Relaxed structures: P4/nmm ZrSiS(001) on Pnma TlF3(010)

7 cells of ZrSiS(001) on 3 of TlF3(010), with [210] along [101]; the film is strained by +0.6% and −4.8% in the plane and +2.3% along its normal. The learned potential PET-MAD placed the film on the substrate, for up to three pairs of terminations. DFT then relaxed up to 6 Å on each side of the interface, with the rest of the substrate held and the rest of the film rigid, and the same atoms of each slab alone.

The interface (108 F, 28 S, 28 Si, 36 Tl and 28 Zr atoms), relaxed in r2SCAN+rVV10:
228
Lattice="4.6944 5.9788 0 -9.3887 5.9788 0 0 0 50.4" pbc="T T F"
F -0.834 0.972 6.927
F -6.203 3.962 6.924
F -1.508 3.962 6.924
F -5.528 6.951 6.927
F -0.833 6.951 6.927
F -6.203 9.941 6.924
F -3.993 3.237 8.045
F 0.702 3.237 8.045
F -7.741 6.227 8.04
F -3.046 6.227 8.04
F 1.648 6.227 8.04
F -3.993 9.216 8.045
Tl -2.074 2.244 8.191
Tl -4.962 5.232 8.193
Tl -0.268 5.232 8.193
Tl -6.769 8.223 8.191
Tl -2.074 8.223 8.191
Tl -4.962 11.211 8.193
F -0.758 0.983 9.527
F -1.59 3.977 9.526
F 3.105 3.977 9.526
F -5.452 6.962 9.527
F -0.758 6.962 9.527
F -1.59 9.955 9.526
F -3.085 2.034 10.391
F -3.954 5.021 10.392
F 0.74 5.021 10.392
F -7.78 8.013 10.391
F -3.085 8.013 10.391
F -3.954 11 10.392
Tl 0.202 0.774 11.691
F -0.571 2.785 11.706
Tl -2.548 3.764 11.691
Tl 2.146 3.764 11.691
F -6.469 5.774 11.707
F -1.775 5.774 11.707
F 2.919 5.774 11.707
Tl -4.492 6.753 11.691
Tl 0.202 6.753 11.691
F -5.266 8.764 11.706
F -0.571 8.764 11.706
Tl -2.548 9.743 11.691
F -3.056 2.001 12.966
F -3.985 4.99 12.966
F 0.709 4.99 12.966
F -7.75 7.98 12.966
F -3.056 7.98 12.966
F -3.985 10.969 12.966
F -0.709 0.988 13.885
F -1.638 3.978 13.885
F 3.056 3.978 13.885
F -5.403 6.967 13.885
F -0.709 6.967 13.885
F -1.638 9.957 13.885
Tl -2.148 2.21 15.165
F -4.129 3.172 15.165
F 0.565 3.172 15.165
Tl -4.893 5.199 15.165
Tl -0.199 5.199 15.165
F -7.607 6.162 15.165
F -2.912 6.162 15.165
F 1.782 6.162 15.165
Tl -6.843 8.188 15.165
Tl -2.148 8.188 15.165
F -4.129 9.151 15.165
Tl -4.893 11.178 15.165
F -0.709 0.988 16.445
F -1.638 3.978 16.445
F 3.056 3.978 16.445
F -5.403 6.967 16.445
F -0.709 6.967 16.445
F -1.638 9.957 16.445
F -3.056 2.001 17.363
F -3.985 4.99 17.363
F 0.709 4.99 17.363
F -7.75 7.98 17.363
F -3.056 7.98 17.363
F -3.985 10.969 17.363
Tl 0.199 0.78 18.643
F -0.565 2.807 18.643
Tl -2.546 3.769 18.643
Tl 2.148 3.769 18.643
F -6.476 5.796 18.643
F -1.782 5.796 18.643
F 2.912 5.796 18.643
Tl -4.495 6.758 18.643
Tl 0.199 6.758 18.643
F -5.26 8.785 18.643
F -0.565 8.785 18.643
Tl -2.546 9.748 18.643
F -3.056 2.001 19.923
F -3.985 4.99 19.923
F 0.709 4.99 19.923
F -7.75 7.98 19.923
F -3.056 7.98 19.923
F -3.985 10.969 19.923
F -0.709 0.988 20.842
F -1.638 3.978 20.842
F 3.056 3.978 20.842
F -5.403 6.967 20.842
F -0.709 6.967 20.842
F -1.638 9.957 20.842
Tl -0.188 5.143 22.049
Tl -2.182 2.12 22.099
Tl -4.847 5.232 22.076
Tl -6.837 8.174 22.14
Tl -2.024 8.2 22.105
Tl -4.908 11.101 22.055
F 0.611 3.146 22.211
F -4.146 3.159 22.26
F 1.813 6.025 22.266
F -7.739 6.171 22.363
F -2.927 6.216 22.394
F -3.992 9.093 22.361
F -6.379 4.167 23.331
F -1.587 3.888 23.432
F -0.629 6.808 23.415
F -5.504 6.946 23.399
F -0.665 0.862 23.459
F -6.143 9.898 23.574
F 1.584 7.849 24.444
F 1.521 2.333 24.543
F -4.26 4.905 24.599
F -1.881 8.3 24.983
F 0.604 4.963 25.206
F -3.828 10.485 25.196
Tl 0.345 0.709 25.459
Tl -2.498 3.724 25.463
Tl -6.298 4.37 25.557
F -1.956 5.798 25.649
Tl -4.153 7.396 25.601
Tl -0.093 6.925 25.739
F 3.087 5.818 25.762
F -6.856 6.444 25.817
Tl 2.447 3.808 25.886
F -0.831 2.482 25.953
F -4.508 3.054 26.292
F 1.396 6.926 27.518
F -5.365 8.725 27.498
F 0.987 3.316 27.557
F -2.497 4.209 27.633
F -5.722 5.025 27.578
F -9.122 6.002 27.598
F -1.689 7.663 27.59
S -1.132 2.128 28.945
S 2.874 4.748 28.907
S -0.452 5.513 28.899
S -3.838 6.429 28.895
S -3.135 9.815 28.869
S -7.142 7.235 28.96
S -4.481 2.998 29.089
Zr 0.888 3.406 29.693
Zr -2.461 4.267 29.73
Zr -5.826 5.118 29.725
Zr -9.172 5.987 29.707
Zr 1.533 6.842 29.682
Zr -1.805 7.673 29.674
Zr -5.161 8.562 29.669
Si 0.548 1.706 32
Si -2.803 2.557 32.009
Si -0.793 3.843 32.012
Si -4.151 4.702 32.022
Si 1.218 5.124 31.992
Si -7.5 5.55 32.013
Si -2.138 5.981 31.998
Si 3.229 6.403 32.007
Si -5.487 6.836 31.999
Si -0.124 7.251 32.006
Si -3.479 8.115 31.995
Si -6.829 8.968 31.995
Si -1.471 9.392 32.005
Si -4.816 10.249 31.986
Zr -1.13 2.134 34.211
Zr -4.483 2.988 34.211
Zr 2.894 4.696 34.211
Zr -0.459 5.55 34.211
Zr -3.812 6.404 34.211
Zr -7.165 7.258 34.211
Zr -3.142 9.821 34.211
S 0.881 3.416 35.144
S -2.472 4.27 35.144
S -5.825 5.124 35.144
S -9.178 5.978 35.144
S 1.552 6.832 35.144
S -1.801 7.686 35.144
S -5.154 8.54 35.144
S -1.128 2.134 37.181
S -4.481 2.988 37.181
S 2.895 4.696 37.181
S -0.458 5.55 37.181
S -3.811 6.404 37.181
S -7.164 7.258 37.181
S -3.14 9.821 37.181
Zr 0.884 3.415 38.116
Zr -2.469 4.269 38.116
Zr -5.822 5.123 38.116
Zr -9.175 5.977 38.116
Zr 1.555 6.831 38.116
Zr -1.798 7.685 38.116
Zr -5.152 8.539 38.116
Si 0.548 1.706 40.291
Si -2.805 2.561 40.291
Si -0.794 3.843 40.295
Si -4.147 4.697 40.295
Si 1.218 5.123 40.291
Si -7.5 5.551 40.295
Si -2.135 5.977 40.291
Si 3.23 6.405 40.295
Si -5.488 6.831 40.291
Si -0.123 7.259 40.295
Si -3.476 8.113 40.295
Si -6.829 8.967 40.295
Si -1.464 9.393 40.291
Si -4.817 10.248 40.291
Zr -1.129 2.135 42.47
Zr -4.482 2.989 42.47
Zr 2.895 4.697 42.47
Zr -0.458 5.551 42.47
Zr -3.811 6.405 42.47
Zr -7.164 7.259 42.47
Zr -3.141 9.822 42.47
S 0.882 3.415 43.474
S -2.471 4.269 43.474
S -5.824 5.124 43.474
S -9.177 5.978 43.474
S 1.553 6.832 43.474
S -1.8 7.686 43.474
S -5.153 8.54 43.474

The strained slab of P4/nmm ZrSiS(001) alone (28 S, 28 Si and 28 Zr atoms), relaxed in r2SCAN+rVV10:
84
Lattice="4.6944 5.9788 0 -9.3887 5.9788 0 0 0 28" pbc="T T F"
S -1.119 2.115 6.653
S -4.472 2.969 6.653
S 2.905 4.678 6.653
S -0.448 5.532 6.653
S -3.801 6.386 6.653
S -7.154 7.24 6.653
S -3.131 9.802 6.653
Zr 0.893 3.396 7.679
Zr -2.46 4.25 7.679
Zr -5.813 5.104 7.679
Zr -9.166 5.959 7.679
Zr 1.564 6.813 7.679
Zr -1.789 7.667 7.679
Zr -5.142 8.521 7.679
Si 0.558 1.688 9.852
Si -2.795 2.542 9.852
Si -0.783 3.824 9.859
Si -4.136 4.678 9.859
Si 1.228 5.105 9.852
Si -7.489 5.532 9.859
Si -2.125 5.959 9.852
Si 3.241 6.386 9.859
Si -5.478 6.813 9.852
Si -0.113 7.24 9.859
Si -3.466 8.094 9.859
Si -6.819 8.948 9.859
Si -1.454 9.375 9.852
Si -4.807 10.229 9.852
Zr -1.119 2.115 12.047
Zr -4.472 2.97 12.047
Zr 2.905 4.678 12.047
Zr -0.448 5.532 12.047
Zr -3.801 6.386 12.047
Zr -7.154 7.24 12.047
Zr -3.131 9.802 12.047
S 0.893 3.397 12.98
S -2.46 4.252 12.98
S -5.814 5.106 12.98
S -9.167 5.96 12.98
S 1.563 6.814 12.98
S -1.79 7.668 12.98
S -5.143 8.522 12.98
S -1.117 2.115 15.018
S -4.47 2.97 15.018
S 2.907 4.678 15.018
S -0.447 5.532 15.018
S -3.8 6.386 15.018
S -7.153 7.24 15.018
S -3.129 9.802 15.018
Zr 0.895 3.396 15.953
Zr -2.458 4.25 15.953
Zr -5.811 5.104 15.953
Zr -9.164 5.959 15.953
Zr 1.566 6.813 15.953
Zr -1.787 7.667 15.953
Zr -5.14 8.521 15.953
Si 0.559 1.688 18.127
Si -2.794 2.542 18.127
Si -0.782 3.824 18.131
Si -4.136 4.678 18.131
Si 1.23 5.105 18.127
Si -7.489 5.532 18.131
Si -2.123 5.959 18.127
Si 3.241 6.386 18.131
Si -5.477 6.813 18.127
Si -0.112 7.241 18.131
Si -3.465 8.095 18.131
Si -6.818 8.949 18.131
Si -1.453 9.375 18.127
Si -4.806 10.229 18.127
Zr -1.117 2.116 20.306
Zr -4.471 2.97 20.306
Zr 2.906 4.679 20.306
Zr -0.447 5.533 20.306
Zr -3.8 6.387 20.306
Zr -7.153 7.241 20.306
Zr -3.129 9.803 20.306
S 0.893 3.397 21.31
S -2.46 4.251 21.31
S -5.813 5.105 21.31
S -9.166 5.959 21.31
S 1.564 6.813 21.31
S -1.789 7.668 21.31
S -5.142 8.522 21.31
